Relaxed structures from a DFT study of the reaction C2H5* → H* + C2H4(g) (β-hydride elimination; the group's β H atom goes to the Si atom that bore the alkyl) at two neighbouring top atoms (Si-C2H5 and Si-H) on otherwise H-covered 4H-SiC(0001)

They can include metastable forms and reference structures, such as a clean host or a free molecule. Learned potentials proposed many of the starting structures, and made any amorphous part.

A slab (C50H28Si48), relaxed in r2SCAN+rVV10 with the first 36 atoms held:
126
Lattice="10.6518 0 0 -5.3259 9.2247 0 0 0 25" pbc="T T F"
H 1.775 0 6
H 7.101 0 6
H -0.888 1.538 6
H 4.438 1.538 6
H 1.775 3.075 6
H 7.101 3.075 6
H -0.888 4.612 6
H 4.438 4.612 6
H -3.551 6.15 6
H 1.775 6.15 6
H -0.888 7.687 6
H 4.438 7.687 6
C 1.775 0 7.08
C 7.101 0 7.08
C -0.888 1.538 7.08
C 4.438 1.538 7.08
C 1.775 3.075 7.08
C 7.101 3.075 7.08
C -0.888 4.612 7.08
C 4.438 4.612 7.08
C -3.551 6.15 7.08
C 1.775 6.15 7.08
C -0.888 7.687 7.08
C 4.438 7.687 7.08
Si 3.551 0 7.707
Si 8.877 0 7.707
Si 0.888 1.538 7.707
Si 6.213 1.538 7.707
Si -1.775 3.075 7.707
Si 3.551 3.075 7.707
Si 0.888 4.612 7.707
Si 6.213 4.612 7.707
Si -1.775 6.15 7.707
Si 3.551 6.15 7.707
Si -4.438 7.687 7.707
Si 0.888 7.687 7.707
C 3.549 0.001 9.589
C 8.877 0 9.588
C 0.888 1.539 9.59
C 6.213 1.539 9.588
C -1.774 3.075 9.589
C 3.549 3.075 9.59
C 0.888 4.612 9.59
C 6.213 4.612 9.588
C -1.774 6.15 9.589
C 3.55 6.148 9.588
C -4.438 7.688 9.588
C 0.887 7.687 9.588
Si 0.001 0.002 10.223
Si 5.325 0.001 10.219
Si 2.662 1.539 10.227
Si 7.989 1.538 10.219
Si 0.002 3.076 10.227
Si 5.323 3.075 10.224
Si -2.663 4.612 10.221
Si 2.662 4.611 10.227
Si 0.001 6.147 10.224
Si 5.326 6.15 10.22
Si -2.662 7.687 10.221
Si 2.663 7.687 10.219
C 0.002 0.003 12.113
C 5.324 0.002 12.106
C 2.661 1.539 12.12
C 7.99 1.538 12.107
C 0.002 3.076 12.121
C 5.322 3.076 12.114
C -2.663 4.612 12.109
C 2.662 4.61 12.12
C 0.002 6.146 12.116
C 5.326 6.15 12.107
C -2.662 7.687 12.111
C 2.662 7.686 12.106
Si 3.55 0.001 12.739
Si 6.215 1.539 12.731
Si -1.775 3.075 12.737
Si 6.214 4.613 12.734
Si -1.775 6.149 12.738
Si 3.552 6.15 12.736
Si -4.439 7.687 12.734
Si 0.886 7.69 12.729
Si 3.55 9.223 12.73
Si 0.888 1.539 12.756
Si 3.547 3.075 12.757
Si 0.89 4.61 12.76
C 3.551 0.001 14.626
C 0.887 1.541 14.646
C 6.218 1.539 14.612
C -1.776 3.075 14.621
C 6.217 4.613 14.616
C -1.776 6.151 14.622
C 3.553 6.151 14.619
C 0.884 7.695 14.606
C 6.213 7.684 14.615
C 3.547 9.22 14.61
C 3.546 3.075 14.65
C 0.891 4.613 14.659
Si 7.1 0.001 15.229
Si 4.45 1.534 15.238
Si 9.751 1.53 15.233
Si 7.1 3.076 15.235
Si -0.894 4.613 15.246
Si 4.445 4.616 15.239
Si -3.552 6.15 15.236
Si 1.777 6.171 15.234
Si -0.885 7.687 15.236
Si 4.439 7.688 15.233
Si -3.553 9.216 15.241
Si 1.774 3.077 15.325
H 4.507 1.502 16.728
H 9.682 1.502 16.721
H 7.094 3.074 16.727
H -0.936 4.612 16.737
H 4.484 4.636 16.728
H 7.096 6.151 16.728
H 1.791 6.267 16.714
H -0.873 7.682 16.728
H 4.44 7.695 16.725
H -3.552 9.163 16.73
H 1.774 9.223 16.721
C 1.745 2.885 17.209
H 2.552 2.175 17.423
H 0.831 2.321 17.422
H 2.745 4.623 18.099
H 0.989 4.719 18.118
C 1.834 4.038 18.212
H 1.823 3.639 19.228

A slab (C48H24Si48), relaxed in r2SCAN+rVV10 with the first 36 atoms held:
120
Lattice="10.6518 0 0 -5.3259 9.2247 0 0 0 25" pbc="T T F"
H 1.775 0 6
H 7.101 0 6
H -0.888 1.538 6
H 4.438 1.538 6
H 1.775 3.075 6
H 7.101 3.075 6
H -0.888 4.612 6
H 4.438 4.612 6
H -3.551 6.15 6
H 1.775 6.15 6
H -0.888 7.687 6
H 4.438 7.687 6
C 1.775 0 7.08
C 7.101 0 7.08
C -0.888 1.538 7.08
C 4.438 1.538 7.08
C 1.775 3.075 7.08
C 7.101 3.075 7.08
C -0.888 4.612 7.08
C 4.438 4.612 7.08
C -3.551 6.15 7.08
C 1.775 6.15 7.08
C -0.888 7.687 7.08
C 4.438 7.687 7.08
Si 3.551 0 7.707
Si 8.877 0 7.707
Si 0.888 1.538 7.707
Si 6.213 1.538 7.707
Si -1.775 3.075 7.707
Si 3.551 3.075 7.707
Si 0.888 4.612 7.707
Si 6.213 4.612 7.707
Si -1.775 6.15 7.707
Si 3.551 6.15 7.707
Si -4.438 7.687 7.707
Si 0.888 7.687 7.707
C 3.551 0 9.589
C 8.876 0 9.589
C 0.888 1.538 9.589
C 6.213 1.537 9.589
C -1.775 3.075 9.589
C 3.551 3.075 9.589
C 0.888 4.612 9.589
C 6.214 4.612 9.589
C -1.775 6.15 9.589
C 3.551 6.15 9.589
C -4.438 7.687 9.589
C 0.888 7.687 9.589
Si 0 0 10.223
Si 5.326 0 10.223
Si 2.663 1.537 10.223
Si 7.989 1.538 10.222
Si 0 3.075 10.223
Si 5.326 3.075 10.223
Si -2.663 4.612 10.223
Si 2.663 4.612 10.222
Si 0 6.15 10.223
Si 5.326 6.15 10.223
Si -2.663 7.687 10.223
Si 2.663 7.687 10.223
C 0 0 12.113
C 5.326 0 12.112
C 2.663 1.537 12.112
C 7.989 1.538 12.112
C 0 3.075 12.112
C 5.326 3.075 12.112
C -2.663 4.612 12.113
C 2.663 4.612 12.112
C 0 6.15 12.112
C 5.326 6.15 12.112
C -2.663 7.687 12.112
C 2.663 7.687 12.113
Si 3.551 0 12.74
Si 8.876 0 12.74
Si 0.888 1.538 12.74
Si 6.213 1.538 12.74
Si -1.775 3.075 12.74
Si 3.551 3.075 12.74
Si 0.888 4.612 12.74
Si 6.213 4.612 12.74
Si -1.775 6.15 12.74
Si 3.55 6.15 12.74
Si -4.438 7.687 12.74
Si 0.888 7.687 12.74
C 3.551 0 14.625
C 8.876 0 14.625
C 0.888 1.538 14.625
C 6.213 1.537 14.625
C -1.775 3.075 14.625
C 3.551 3.075 14.625
C 0.888 4.613 14.625
C 6.214 4.612 14.625
C -1.775 6.15 14.625
C 3.551 6.15 14.625
C -4.438 7.687 14.625
C 0.888 7.687 14.625
Si 1.775 0 15.243
Si 7.101 0 15.243
Si -0.888 1.537 15.243
Si 4.438 1.538 15.243
Si 1.775 3.075 15.243
Si 7.101 3.075 15.243
Si -0.888 4.612 15.243
Si 4.438 4.612 15.243
Si -3.551 6.15 15.243
Si 1.775 6.15 15.243
Si -0.888 7.687 15.243
Si 4.438 7.687 15.243
H 1.775 0 16.734
H 7.102 0 16.735
H -0.888 1.537 16.734
H 4.438 1.538 16.734
H 1.775 3.075 16.734
H 7.102 3.075 16.734
H -0.888 4.612 16.734
H 4.438 4.612 16.735
H -3.551 6.15 16.734
H 1.776 6.15 16.734
H -0.888 7.688 16.735
H 4.438 7.687 16.734
